Relaxed structures: amorphous SiO2/HfO2 with an oxide layer of 50% Be and 50% Li

Each slab has the added oxide between SiO2 below and HfO2 above. Learned potentials melted, quenched and relaxed it. DFT then relaxed only its middle, for up to 12 steps.

A slab (Be4Hf24Li4O102Si24), relaxed in r2SCAN:
158
Lattice="10.5 0 0 0 10.5 0 0 0 28" pbc="T T F"
O 6.974 1.133 5.449
O 4.211 0.313 5.629
O 9.504 0.503 5.639
O 8.792 3.213 5.638
O 1.548 0.157 5.673
Si 8.408 1.641 6.037
O 10.424 8.464 6.166
Si 5.689 0.572 6.299
Si 2.854 0.858 6.345
O 9.564 5.928 6.287
Si 0.152 10.073 6.332
O 3.076 2.492 6.42
Si 8.686 4.574 6.584
O 7.142 5.053 6.565
O 6.045 9.573 6.793
Si 9.586 7.378 7.064
O 4.683 4.481 7.182
O 8.088 7.968 7.163
O 5.433 1.809 7.336
Si 4.251 2.934 7.481
Si 5.97 5.375 7.629
O 8.391 1.663 7.672
O 5.741 6.997 7.708
Si 6.633 8.383 7.706
O 2.651 0.529 7.955
O 0.504 2.255 8.01
O 0.215 10.229 7.968
O 9.149 4.119 8.077
Si 9.465 2.589 8.474
Si 1.196 0.878 8.589
O 10.138 7.206 8.597
O 3.826 2.789 9.021
O 6.43 4.784 9.065
O 6.766 9.087 9.148
O 1.698 8.459 9.862
O 9.04 2.342 10.001
Si 0.313 7.568 10.001
O 1.368 0.926 10.173
O 4.527 8.885 10.39
Si 3.735 3.273 10.549
Si 6.068 8.386 10.464
Si 6.291 5.2 10.637
O 0.751 6.136 10.591
O 5.892 6.765 10.576
O 2.634 4.418 10.8
Si 3.001 8.545 10.877
O 9.686 8.154 11.008
O 5.107 4.075 11.206
O 9.078 0.1 11.322
Si 8.623 1.65 11.397
O 3.531 1.91 11.367
Si 2.03 5.768 11.475
O 3.084 7.027 11.47
Si 2.252 0.877 11.556
O 7.543 5.106 11.666
O 7.119 8.776 11.66
O 2.703 9.821 11.825
O 7.068 1.637 11.911
Si 8.75 9.135 11.886
O 9.414 2.508 12.485
O 1.399 1.388 12.745
Be 4.956 3.842 12.902
O 1.568 5.603 12.994
Si 7.517 5.335 13.334
Si 6.496 1.42 13.469
O 8.954 9.032 13.486
O 5.932 5.003 13.574
Li 6.668 8.813 13.57
O 5.421 2.605 13.716
O 3.482 4.067 13.836
O 5.982 10.468 13.808
Si 9.104 2.778 14.048
O 7.812 6.796 13.952
Be 1.027 1.312 14.14
O 8.525 4.301 14.069
Si 2.455 5.296 14.314
O 7.824 1.788 14.481
Be 8.762 7.889 14.53
O 10.493 2.337 14.743
O 3.642 6.333 14.76
Li 10.034 9.69 15.077
O 1.229 0.208 15.167
Hf 4.981 4.308 15.31
O 0.863 8.118 15.276
Be 1.873 9.277 15.315
Li 4.939 10.063 15.353
O 1.474 5.12 15.567
O 8.854 8.172 16.111
O 3.248 9.077 16.056
O 5.942 5.862 16.154
O 6.108 3.152 16.422
O 9.184 0.299 16.487
O 5.896 8.358 16.504
Hf 4.172 7.167 16.553
O 5.71 0.588 16.728
O 2.259 2.426 16.677
O 9.197 5.702 16.685
Hf 0.536 6.674 16.652
Hf 0.4 1.554 16.777
O 9.166 2.846 16.763
Hf 7.497 1.476 16.925
Hf 7.509 6.809 16.962
O 3.992 4.868 17.155
Li 3.963 1.42 17.352
O 2.351 7.115 17.405
O 0.738 10.356 17.921
Hf 2.302 3.846 18.029
Hf 9.259 9.361 18.006
O 0.675 5.094 18.146
Hf 2.367 9.112 18.13
Hf 5.799 4.05 18.226
Hf 9.316 4.234 18.152
Hf 5.695 9.583 18.166
O 7.574 0.024 18.392
O 7.408 5.283 18.37
O 0.224 7.904 18.421
O 3.843 10.399 18.418
O 0.492 2.628 18.583
O 7.366 2.693 18.607
O 4.314 7.894 18.555
O 7.627 7.99 18.558
O 4.096 2.852 18.663
O 2.274 3.845 20.243
O 5.785 3.842 20.246
O 9.282 3.844 20.246
O 2.277 9.092 20.238
O 5.786 9.092 20.24
O 9.28 9.093 20.239
O 2.276 1.315 20.438
O 5.782 1.315 20.436
O 9.278 1.316 20.441
O 2.28 6.564 20.439
O 5.778 6.563 20.435
O 9.277 6.563 20.439
Hf 0.527 2.431 20.73
Hf 4.029 2.429 20.723
Hf 7.53 2.433 20.728
Hf 0.527 7.678 20.721
Hf 4.03 7.679 20.723
Hf 7.529 7.681 20.721
Hf 2.277 5.093 21.83
Hf 5.778 5.095 21.829
Hf 9.278 5.093 21.832
Hf 2.277 10.34 21.825
Hf 5.78 10.344 21.825
Hf 9.278 10.341 21.826
O 4.029 0.988 22.248
O 0.53 3.797 22.206
O 4.025 3.798 22.194
O 7.533 3.798 22.205
O 0.531 9.044 22.195
O 4.03 9.047 22.194
O 7.532 9.047 22.196
O 0.527 0.986 22.256
O 7.528 0.99 22.255
O 0.527 6.24 22.253
O 4.03 6.24 22.256
O 7.524 6.242 22.253

A slab (Be4Hf24Li4O102Si24), relaxed in r2SCAN:
158
Lattice="10.5 0 0 0 10.5 0 0 0 28" pbc="T T F"
O 3.003 5.303 5.455
O 2.218 7.992 5.488
O 0.328 6.162 5.688
O 0.389 10.054 5.725
O 3.007 0.001 6.018
O 3.948 2.685 6.009
Si 1.937 6.441 5.993
O 8.006 0.011 6.146
O 5.602 4.932 6.235
O 9.13 8.247 6.214
Si 4.059 4.326 6.301
Si 1.809 9.397 6.25
O 8.254 5.712 6.453
Si 9.46 9.825 6.509
Si 9.542 6.713 6.566
Si 3.913 1.186 6.727
O 5.473 0.71 6.883
Si 6.841 5.403 7.232
Si 6.946 0.243 7.389
O 2.064 6.485 7.618
O 3.537 4.511 7.782
O 1.465 8.93 7.813
O 9.767 10.467 7.999
O 6.519 6.773 8.056
O 10.076 6.903 8.093
O 3.166 1.264 8.173
O 7.665 1.368 8.341
O 7.048 4.171 8.288
O 6.835 9.361 8.259
Si 1.074 7.456 8.453
Si 9.141 1.09 9.015
Si 6.793 7.977 9.115
O 10.055 2.446 9.251
Si 3.096 4.348 9.328
O 1.523 4.029 9.473
Si 3.286 1.515 9.752
Si 7.023 3.73 9.807
O 3.879 3.029 9.949
O 1.253 7.323 10.021
O 3.4 5.719 10.147
O 5.531 8.354 10.101
O 8.025 7.692 10.156
O 3.992 0.165 10.309
Si 0.705 2.907 10.345
O 9.001 0.314 10.406
O 1.769 1.57 10.393
O 6.588 2.485 10.553
O 7.455 5.034 10.626
Si 2.491 6.813 10.952
Si 4.497 9.238 10.954
O 3.249 8.228 11.157
Li 1.44 10.435 11.253
O 0.207 3.342 11.756
Si 8.398 7.662 11.794
Si 8.774 0.088 11.978
O 5.329 4.993 12.199
Si 6.928 5.188 12.163
O 1.927 6.231 12.337
O 9.816 7.135 12.287
O 8.034 9.185 12.287
O 10.352 10.253 12.425
O 7.892 1.318 12.534
O 4.93 9.677 12.453
O 7.271 6.707 12.571
O 7.725 4.029 13.039
O 2.325 10.2 13.011
Li 9.862 4.193 13.136
O 3.002 3.836 13.301
Be 1.917 4.979 13.324
Be 0.55 6.844 13.267
Si 7.113 2.497 13.399
Si 4.57 4.221 13.447
O 5.497 2.832 13.512
Si 0.842 9.788 13.663
Si 3.831 9.792 13.663
O 1.038 8.223 14.101
O 0.699 5.434 14.249
O 3.742 8.352 14.38
Li 5.302 7.2 14.532
Li 2.832 2.053 14.563
O 4.617 5.345 14.617
O 4.154 0.484 14.684
O 7.622 2.034 14.83
O 0.413 0.218 14.852
Be 2.393 8.16 15.203
O 2.403 6.915 16.247
Hf 7.598 0.774 16.306
O 2.37 9.439 16.331
O 2.455 4.342 16.375
O 9.359 4.379 16.387
O 6.036 6.917 16.404
O 9.377 6.867 16.395
O 2.42 1.545 16.509
O 9.556 1.694 16.526
Hf 0.632 5.461 16.463
O 6.197 9.738 16.526
O 5.802 1.692 16.638
O 5.951 4.399 16.595
Hf 4.178 5.46 16.668
Hf 0.659 0.274 16.834
Hf 4.233 0.278 16.75
Hf 7.674 5.463 16.855
O 9.156 9.872 17.061
Hf 2.401 2.925 17.989
Hf 9.503 2.971 17.997
Hf 9.474 8.006 18.007
Hf 2.432 8.093 17.974
Hf 5.985 8.215 17.964
Hf 5.806 3.012 18.096
O 0.69 4.068 18.084
O 4.196 9.251 18.11
O 4.103 4.069 18.248
O 0.706 9.214 18.219
O 7.688 3.903 18.271
O 0.707 6.683 18.324
O 7.818 1.229 18.422
O 4.14 6.732 18.357
O 0.686 1.52 18.513
O 4.112 1.499 18.483
O 7.708 6.622 18.46
Be 8.484 10.312 18.477
O 7.696 9.069 18.731
O 2.406 2.587 20.136
O 5.903 2.588 20.133
O 9.404 2.59 20.133
O 2.406 7.835 20.12
O 5.91 7.839 20.119
O 9.413 7.836 20.117
O 2.408 0.06 20.324
O 5.907 0.062 20.327
O 9.409 0.062 20.321
O 2.41 5.306 20.319
O 5.908 5.309 20.312
O 9.408 5.308 20.317
Hf 0.658 1.176 20.615
Hf 4.157 1.177 20.62
Hf 7.659 1.177 20.616
Hf 0.66 6.423 20.6
Hf 4.158 6.425 20.598
Hf 7.659 6.426 20.598
Hf 2.409 3.841 21.718
Hf 5.907 3.844 21.713
Hf 9.406 3.842 21.715
Hf 2.408 9.084 21.707
Hf 5.909 9.086 21.709
Hf 9.41 9.085 21.705
O 0.654 2.542 22.09
O 4.159 2.546 22.093
O 7.656 2.548 22.089
O 0.658 4.985 22.133
O 4.159 4.99 22.134
O 7.655 4.991 22.132
O 0.658 7.787 22.075
O 4.162 7.792 22.071
O 7.661 7.793 22.071
O 0.658 10.229 22.137
O 4.155 10.233 22.142
O 7.661 10.234 22.137

A slab (Be4Hf24Li4O102Si24), relaxed in r2SCAN:
158
Lattice="10.5 0 0 0 10.5 0 0 0 27" pbc="T T F"
O 2.867 2.865 5.227
O 5.545 3.432 5.194
O 0.218 3.483 5.189
O 0.972 0.906 5.325
O 7.656 1.917 5.263
O 0.403 8.743 5.383
O 8.999 10.304 5.382
O 10.279 6.094 5.5
O 8.203 4.44 5.598
Si 1.363 2.436 5.716
Si 7.058 3.302 5.811
Si 9.795 4.607 5.949
O 2.228 7.192 5.912
Si 0.024 10.211 5.904
Si 7.805 0.562 6.127
Si 4.264 2.882 6.073
Si 0.621 7.326 6.123
O 6.435 10.212 6.123
O 4.045 9.175 6.372
O 4.459 1.349 6.602
Si 3.308 7.849 6.921
Si 5.028 10.358 6.905
O 4.31 6.599 7.211
O 1.403 2.57 7.337
O 4.238 3.925 7.331
O 6.815 3.069 7.381
O 0.079 10.281 7.541
O 10.083 4.404 7.561
O 8.265 0.832 7.672
O 2.075 5.135 7.742
O 0.199 7.421 7.707
Si 3.682 5.298 7.964
Si 1.043 3.939 8.137
O 2.537 8.238 8.31
O 5.268 10.115 8.485
Si 9.358 0.05 8.593
Si 7.023 3.057 8.993
Si 1.098 7.957 8.993
O 6.416 4.536 9.367
O 8.088 9.758 9.363
O 8.558 3.331 9.469
O 3.939 5.42 9.526
O 10.041 1.123 9.58
O 6.57 1.587 9.646
Si 6.527 10.398 9.555
O 0.608 3.564 9.706
Li 9.784 5.498 9.813
O 0.656 9.195 9.899
O 1.088 6.63 9.989
Si 9.803 2.578 10.163
Si 5.327 5.244 10.348
O 6.007 9.522 10.84
O 5.654 6.737 10.894
O 5.067 4.005 11.316
Be 1.438 9.5 11.318
Si 0.931 6.729 11.636
O 9.479 2.42 11.711
O 9.845 6.247 11.705
Si 6.198 8.108 11.663
O 7.795 7.856 11.791
O 2.311 0.114 11.87
Li 1.955 1.985 11.987
O 1.285 8.177 12.2
O 1.814 5.564 12.331
Si 8.566 6.717 12.638
O 3.838 2.134 12.689
O 7.553 5.417 12.71
Be 3.45 0.583 12.791
Si 4.792 3.404 12.776
O 5.501 8.188 13.117
Si 9.708 2.126 13.327
O 0.803 2.243 13.414
O 6.257 3.244 13.485
O 4.142 4.738 13.492
Si 2.633 5.39 13.732
Si 7.465 4.258 13.853
Li 2.168 8.654 13.89
O 9.103 0.818 14.021
O 8.911 3.479 13.957
O 4.001 10.346 14.037
Li 5.085 6.397 14.085
O 9.028 7.19 14.066
Be 4.978 9.173 14.195
O 3.013 6.873 14.293
O 2.001 4.202 14.616
Be 1.309 2.75 14.783
O 7.399 4.938 15.319
O 2.425 2.026 15.755
O 10.491 2.499 15.844
O 5.042 8.875 15.755
O 7.706 9.175 15.809
O 4.887 5.639 15.947
O 2.461 9.102 15.916
O 10.245 9.141 15.913
Hf 8.846 0.314 16.04
Hf 9.019 7.52 16.045
Hf 3.65 0.371 16.135
O 4.908 2.143 16.055
O 7.831 2.106 16.07
O 10 5.627 16.094
Hf 3.539 3.839 16.349
Hf 8.946 3.828 16.309
Hf 3.509 7.347 16.405
O 2.508 5.633 16.465
O 7.401 7.174 17.284
Hf 6.315 9.059 17.395
Hf 1.046 2.061 17.533
Hf 6.338 2.084 17.475
Hf 6.193 5.547 17.462
Hf 1.037 9.174 17.485
Hf 0.905 5.653 17.582
O 7.382 0.29 17.658
O 2.207 0.385 17.675
O 7.414 3.933 17.722
O 4.871 0.197 17.799
O 10.099 0.448 17.807
O 2.164 3.703 17.787
O 10.097 7.431 17.909
O 2.098 7.489 17.87
O 4.852 3.897 17.953
O 10.123 3.85 18.001
O 4.901 7.385 17.953
O 0.745 2.117 19.606
O 5.994 2.116 19.604
O 0.747 5.618 19.607
O 5.996 5.618 19.606
O 0.746 9.117 19.605
O 5.996 9.116 19.607
O 3.467 2.115 19.8
O 8.718 2.114 19.799
O 3.467 5.613 19.801
O 8.718 5.614 19.801
O 3.468 9.112 19.801
O 8.717 9.114 19.801
Hf 4.581 0.364 20.088
Hf 9.831 0.364 20.088
Hf 4.581 3.863 20.089
Hf 9.833 3.863 20.089
Hf 4.582 7.364 20.09
Hf 9.832 7.365 20.09
Hf 1.995 2.112 21.189
Hf 7.245 2.112 21.189
Hf 1.995 5.612 21.192
Hf 7.246 5.612 21.191
Hf 1.996 9.111 21.191
Hf 7.245 9.112 21.19
O 0.7 0.366 21.563
O 3.141 0.362 21.612
O 5.949 0.367 21.562
O 8.391 0.362 21.612
O 0.699 3.866 21.563
O 3.141 3.862 21.615
O 5.95 3.866 21.561
O 8.391 3.862 21.614
O 0.699 7.368 21.566
O 3.14 7.36 21.614
O 5.949 7.366 21.565
O 8.39 7.362 21.613

A slab (Be4Hf24Li4O102Si24), relaxed in r2SCAN:
158
Lattice="10.5 0 0 0 10.5 0 0 0 27" pbc="T T F"
O 1.528 5.65 5.074
O 10.086 7.745 5.173
O 4.692 8.739 5.215
O 2.846 0.21 5.323
O 0.362 1.265 5.349
O 2.357 2.89 5.276
O 7.409 8.107 5.262
O 3.949 4.829 5.699
O 2.122 8.178 5.694
O 8.904 10.155 5.743
Si 1.901 1.433 5.837
Si 2.369 4.428 5.829
Si 0.961 7.053 5.755
Si 8.849 8.543 5.895
Si 3.306 9.261 5.921
O 8.444 2.309 5.975
O 6.804 4.389 5.988
Si 5.981 8.136 6.025
Si 9.491 1.085 6.195
Si 5.364 5.053 6.469
O 5.612 6.641 6.508
Si 8.04 3.655 6.798
O 9.398 4.539 7.05
O 1.598 4.3 7.285
O 0.579 6.617 7.273
O 6.166 9.104 7.333
O 1.927 1.31 7.47
O 8.875 8.168 7.469
O 3.611 9.394 7.521
O 9.86 1.13 7.782
Si 0.256 5.11 7.788
O 5.057 4.369 7.9
O 7.438 3.297 8.275
Si 4.966 9.235 8.412
Si 0.757 1.27 8.587
Si 6.057 3.771 9.044
O 5.006 0.139 9.138
Si 9.151 8.133 9.081
O 0.3 5.215 9.384
O 0.226 8.192 9.418
O 5.113 8.037 9.464
O 1.075 0.064 9.594
O 0.461 2.541 9.595
O 8.656 6.673 9.724
O 5.551 2.469 9.789
O 8.405 9.381 9.825
O 2.766 8.705 10.205
O 5.875 4.856 10.273
Si 1.203 9.127 10.333
Si 5.358 1.025 10.394
O 8.839 3.967 10.426
Si 9.514 5.462 10.39
O 3.576 6.232 10.455
Si 4.004 7.787 10.625
Li 1.891 5.175 10.661
Si 9.824 2.688 10.762
O 9.074 1.278 10.91
O 6.649 0.417 11.127
O 3.311 3.853 11.117
Si 4.453 4.977 11.078
Si 8.185 10.418 11.064
O 4.217 0.977 11.51
O 10.239 5.674 11.796
O 0.814 8.928 11.851
O 4.65 8.025 12.084
O 1.603 1.154 12.248
O 10.43 3.155 12.242
O 8.409 9.705 12.478
Si 3.146 1.273 12.678
Be 3.066 4.066 12.714
O 4.605 5.25 12.685
O 1.824 5.04 13.031
Li 4.947 9.726 12.956
Si 0.243 4.617 13.075
Be 1.249 8.95 13.281
O 3.264 2.705 13.47
O 7.157 6.324 13.528
Hf 5.299 6.9 13.719
O 3.443 0.104 13.754
Hf 0.578 1.643 13.904
O 9.64 5.4 14.097
O 9.198 1.402 14.213
O 2.311 8.212 14.186
O 0.449 9.966 14.223
Hf 8.934 9.927 14.335
Li 1.943 6.421 14.478
Si 8.443 6.46 14.461
O 5.812 8.776 14.46
O 0.473 3.588 14.581
O 8.91 7.945 14.757
Li 3.368 2.234 15.236
O 4.699 6.135 15.474
Hf 2.669 9.653 15.506
O 1.672 1.192 15.66
O 7.703 0.036 15.967
O 8.208 5.801 15.964
O 4.501 0.557 16.057
O 0.873 6.163 16.08
Hf 10.088 4.594 16.182
Hf 5.871 9.564 16.273
O 4.042 8.495 16.677
O 1.453 9.047 16.946
O 3.459 3.166 16.977
O 8.568 3.357 16.988
O 1.005 3.558 17.297
Be 2.448 4.257 17.332
Hf 4.671 6.683 17.329
Be 7.136 4.048 17.427
O 6.405 7.941 17.377
Hf 7.973 1.435 17.48
O 6.311 2.774 17.494
Hf 1.161 1.563 17.566
Hf 0.775 7.383 17.636
Hf 4.591 1.737 17.674
Hf 8.122 6.95 17.669
O 9.525 8.262 17.696
O 9.847 0.792 17.964
O 6.464 5.401 18.012
O 2.906 5.647 17.977
O 6.278 0.303 18.097
O 9.777 5.658 18.103
O 2.83 0.642 18.165
O 1.072 1.616 19.732
O 4.573 1.614 19.733
O 8.075 1.617 19.733
O 1.075 6.864 19.731
O 4.574 6.865 19.728
O 8.074 6.867 19.731
O 1.078 4.338 19.927
O 4.576 4.338 19.928
O 8.076 4.339 19.926
O 1.08 9.589 19.929
O 4.576 9.588 19.929
O 8.076 9.59 19.927
Hf 2.829 0.203 20.218
Hf 6.326 0.203 20.218
Hf 9.828 0.203 20.216
Hf 2.827 5.453 20.215
Hf 6.326 5.453 20.214
Hf 9.827 5.453 20.213
Hf 1.077 2.866 21.316
Hf 4.576 2.868 21.318
Hf 8.077 2.868 21.316
Hf 1.077 8.116 21.315
Hf 4.576 8.115 21.315
Hf 8.075 8.117 21.315
O 2.824 1.575 21.688
O 6.326 1.575 21.688
O 9.827 1.571 21.688
O 2.827 4.016 21.745
O 6.327 4.015 21.742
O 9.827 4.012 21.739
O 2.828 6.824 21.685
O 6.325 6.823 21.685
O 9.825 6.821 21.686
O 2.827 9.265 21.747
O 6.326 9.264 21.744
O 9.827 9.261 21.739

A slab (Be4Hf24Li4O102Si24), relaxed in r2SCAN:
158
Lattice="10.5 0 0 0 10.5 0 0 0 28" pbc="T T F"
O 2.196 9.582 5.403
O 3.457 1.497 5.543
O 4.907 9.695 5.562
O 2.229 6.995 5.688
O 3.56 4.339 5.786
O 10.252 8.343 5.919
Si 3.481 10.419 5.974
Si 1.383 8.343 6.122
O 7.583 8.795 6.173
Si 3.714 2.834 6.473
Si 2.72 5.62 6.452
Si 6.082 9.27 6.638
O 10.402 2.577 6.683
O 9.355 0.16 6.759
O 1.267 4.969 6.773
Si 9.071 9.065 6.83
O 5.261 2.635 6.993
Si 0.986 3.529 7.447
O 6.335 0.138 7.454
Si 9.438 1.567 7.539
O 5.471 8.047 7.502
O 2.467 2.821 7.569
O 3.37 10.364 7.614
O 7.912 2.169 7.692
O 3.667 6.087 7.699
O 1.453 8.596 7.728
Si 6.341 1.71 7.809
O 9.073 8.654 8.418
Si 4.519 7.212 8.511
Si 2.511 9.425 8.632
O 0.241 3.894 8.82
O 10.253 1.353 8.933
O 9.43 6.233 9.159
O 3.45 8.221 9.222
O 5.814 1.868 9.332
O 5.329 6.468 9.693
Si 9.03 7.697 9.662
O 1.813 10.341 9.739
Si 10.15 4.945 9.86
Si 0.674 0.901 10.213
O 7.52 7.771 10.204
O 7.809 1.149 10.781
Si 6.152 1.338 10.819
O 0.804 5.593 10.805
O 10.145 8.019 10.785
O 9.049 4.264 10.911
Si 6.291 6.968 10.893
O 1.432 2.134 11.011
O 10.17 0.096 11.183
O 5.522 10.443 11.243
O 6.947 5.702 11.655
Si 0.349 6.868 11.707
Si 8.707 0.265 11.842
O 5.899 2.49 11.926
Be 6.317 9.332 11.871
Li 8.057 2.657 11.982
O 5.603 7.935 11.972
Si 8.374 5.142 12.135
O 7.846 9.471 12.293
Si 1.965 2.491 12.546
O 9.444 6.321 12.523
O 1.531 7.463 12.543
O 3.386 3.259 12.95
Be 4.927 2.961 12.984
Li 3.842 7.852 12.98
O 8.899 1.285 13.062
O 2.174 1.028 13.19
O 0.752 3.391 13.199
Li 8.732 8.068 13.246
O 7.968 4.075 13.279
Be 1.42 8.61 13.541
O 0.04 9.078 14.009
O 2.801 9.156 13.973
Si 2.801 0.197 14.434
O 5.551 3.457 14.414
O 2.024 5.403 14.37
Be 8.716 1.181 14.508
Si 0.833 4.303 14.565
Si 7.174 3.727 14.692
O 4.281 0.743 14.909
O 9.956 5.001 15.001
O 7.936 2.332 15.193
Hf 3.551 4.541 15.236
O 4.703 6.125 15.206
O 8.66 7.817 15.184
Si 9.709 9.069 15.374
O 9.026 0.087 15.603
O 1.786 0.476 15.675
O 1.57 3.345 15.674
O 7.368 4.966 15.69
Hf 8.916 6.101 16.31
Hf 5.022 1.395 16.621
O 10.483 8.566 16.72
O 3.715 3.025 16.822
Hf 4.794 6.919 17.002
O 3.329 8.27 16.973
Hf 1.69 1.769 17.107
O 3.073 5.498 17.12
O 6.685 7.623 17.108
O 6.471 0.132 17.218
Hf 8.273 1.497 17.24
O 6.579 2.717 17.177
Li 1.612 6.887 17.212
O 10.16 2.389 17.253
O 0.144 5.622 17.469
O 3.628 0.69 17.809
O 8.354 5.153 18.127
O 1.234 0.167 18.401
O 5.228 5.43 18.427
Hf 6.933 9.037 18.448
O 8.675 10.463 18.428
Hf 10.144 4.048 18.508
Hf 3.071 9.393 18.539
Hf 6.739 4.095 18.618
Hf 3.519 4.161 18.565
Hf 10.298 9.242 18.599
O 1.635 3.22 18.865
O 4.986 8.437 19.008
O 8.424 2.776 19.053
O 8.607 8.028 19.078
O 1.512 8.097 19.066
O 4.998 2.922 19.153
O 3.276 4.08 20.708
O 6.778 4.082 20.707
O 10.277 4.082 20.707
O 3.273 9.329 20.689
O 6.775 9.329 20.691
O 10.277 9.33 20.689
O 3.281 1.556 20.897
O 6.78 1.558 20.899
O 10.278 1.559 20.898
O 3.278 6.804 20.892
O 6.777 6.803 20.891
O 10.277 6.803 20.89
Hf 1.53 2.673 21.193
Hf 5.029 2.672 21.194
Hf 8.528 2.674 21.193
Hf 1.528 7.921 21.174
Hf 5.028 7.92 21.173
Hf 8.528 7.919 21.174
Hf 3.279 0.082 22.276
Hf 6.779 0.084 22.278
Hf 10.279 0.084 22.277
Hf 3.277 5.341 22.287
Hf 6.777 5.34 22.288
Hf 10.277 5.34 22.286
O 1.529 9.295 22.642
O 5.026 9.295 22.64
O 8.531 9.293 22.641
O 1.529 1.234 22.713
O 5.031 1.233 22.716
O 8.529 1.232 22.715
O 1.526 4.048 22.662
O 5.027 4.049 22.662
O 8.526 4.048 22.663
O 1.526 6.49 22.707
O 5.027 6.49 22.709
O 8.527 6.489 22.709

A slab (Be4Hf24Li4O102Si24), relaxed in r2SCAN:
158
Lattice="10.5 0 0 0 10.5 0 0 0 28" pbc="T T F"
O 2.8 1.732 5.412
O 3.78 4.45 5.505
O 2.109 9.531 5.644
O 5.702 6.305 5.76
O 2.849 6.98 5.837
Si 3.501 2.99 6.194
Si 4.111 5.93 6.156
O 8.087 7.658 6.23
Si 2.239 0.499 6.342
O 0.204 7.961 6.542
Si 1.842 8.138 6.486
O 8.111 5.045 6.633
Si 7.133 6.383 6.632
O 4.866 2.257 6.684
O 9.102 10.183 6.747
O 0.777 1.049 6.769
Si 9.228 8.556 7
O 8.94 2.442 7.057
Si 9.775 1.052 7.357
O 2.535 3.349 7.459
O 3.264 0.193 7.624
Si 8.142 3.76 7.658
O 4.159 5.885 7.78
O 6.579 3.515 7.936
O 2.259 8.384 8.055
Si 5.511 2.351 8.159
O 6.653 6.576 8.174
O 4.837 8.443 8.188
Si 3.508 9.333 8.518
Si 5.133 6.892 8.623
O 8.918 8.432 8.59
O 6.283 1.079 8.804
O 9.939 0.973 8.976
Si 2.794 3.078 9.028
O 4.367 2.756 9.227
O 8.663 4.085 9.169
O 1.809 1.909 9.506
O 2.521 4.334 10.093
O 3.51 9.661 10.077
Si 0.398 1.505 10.157
O 4.96 6.649 10.156
Si 8.593 8.473 10.184
Si 6.857 0.737 10.288
O 7.827 9.957 10.422
Si 8.597 3.368 10.614
O 7.539 2.12 10.796
O 7.622 7.358 10.795
O 10.069 2.707 10.877
O 1.223 6.537 10.873
O 9.922 8.463 11.097
O 0.76 0.3 11.213
O 5.577 0.4 11.263
Si 2.22 5.389 11.334
Si 4.319 9.888 11.446
O 8.208 4.53 11.642
Si 4.882 6.826 11.746
Be 0.437 7.485 11.695
Be 7.606 6.173 11.805
O 4.91 8.479 12.04
O 3.5 6.108 12.068
O 3.256 0.109 12.415
O 1.686 2.276 12.39
Si 1.746 0.677 12.485
O 6.106 6.104 12.513
Li 10.178 9.663 12.51
O 1.579 4.734 12.685
Li 6.815 9.07 12.739
O 8.609 6.313 13.108
Be 8.672 4.602 13.172
Si 1.023 3.421 13.369
O 0.414 7.711 13.386
Li 5.598 2.241 13.476
O 9.943 3.71 13.676
O 8.661 9.037 13.662
O 1.01 0.065 13.769
Si 9.331 7.555 13.815
O 6.779 0.144 13.93
O 4.474 3.784 13.91
O 7.542 4.046 14.216
Be 8.279 10.493 14.231
Hf 5.791 5.11 14.578
O 9.117 1.176 14.771
O 1.55 2.776 14.78
O 4.889 6.818 14.925
O 5.015 1.507 15.141
O 4.759 9.396 15.089
Si 5.792 0.124 15.231
O 9.483 7.144 15.382
Hf 8.806 3.121 15.541
Hf 0.681 0.995 15.592
Hf 3.647 2.971 15.616
Hf 0.917 7.908 15.812
Si 4.443 8.011 15.884
O 2.821 7.974 16.079
O 5.271 4.133 16.246
O 0.153 9.652 16.316
O 2.53 0.956 16.354
O 2.652 4.526 16.419
O 7.133 5.721 16.474
O 9.829 4.557 16.62
O 6.711 10.418 16.572
O 10.073 2.019 16.955
O 7.532 2.873 17.066
Hf 8.838 6.344 17.24
O 5.256 8.052 17.291
Li 7.978 1.129 17.373
O 0.223 7.46 17.603
O 4.048 2.594 17.794
Hf 6.43 4.366 17.876
O 8.176 8.066 18.057
Hf 6.428 9.296 18.249
Hf 2.96 0.963 18.288
Hf 2.981 4.288 18.299
Hf 10.394 3.568 18.365
Hf 9.982 9.279 18.356
O 1.615 2.587 18.561
O 1.134 5.091 18.794
O 8.319 5.06 18.751
O 4.767 5.153 18.788
O 1.186 10.368 18.772
O 4.745 10.484 18.767
O 8.336 10.459 18.758
O 3.005 3.878 20.428
O 6.505 3.877 20.43
O 10.004 3.879 20.432
O 3.005 9.127 20.429
O 6.504 9.128 20.43
O 10.003 9.129 20.428
O 3.005 1.154 20.625
O 6.505 1.155 20.626
O 10.005 1.156 20.626
O 3.005 6.405 20.626
O 6.506 6.404 20.626
O 10.006 6.407 20.622
Hf 1.254 0.043 20.911
Hf 4.755 0.042 20.913
Hf 8.254 0.043 20.913
Hf 1.254 5.293 20.914
Hf 4.755 5.293 20.914
Hf 8.255 5.292 20.913
Hf 3.005 2.628 22.012
Hf 6.505 2.63 22.014
Hf 10.005 2.628 22.014
Hf 3.005 7.878 22.013
Hf 6.506 7.877 22.013
Hf 10.005 7.877 22.012
O 1.254 1.482 22.436
O 4.755 1.482 22.438
O 8.255 1.484 22.438
O 1.258 3.923 22.386
O 4.751 3.923 22.387
O 8.252 3.924 22.388
O 1.254 6.732 22.438
O 4.756 6.732 22.438
O 8.257 6.732 22.438
O 1.253 9.173 22.384
O 4.754 9.172 22.386
O 8.254 9.173 22.386
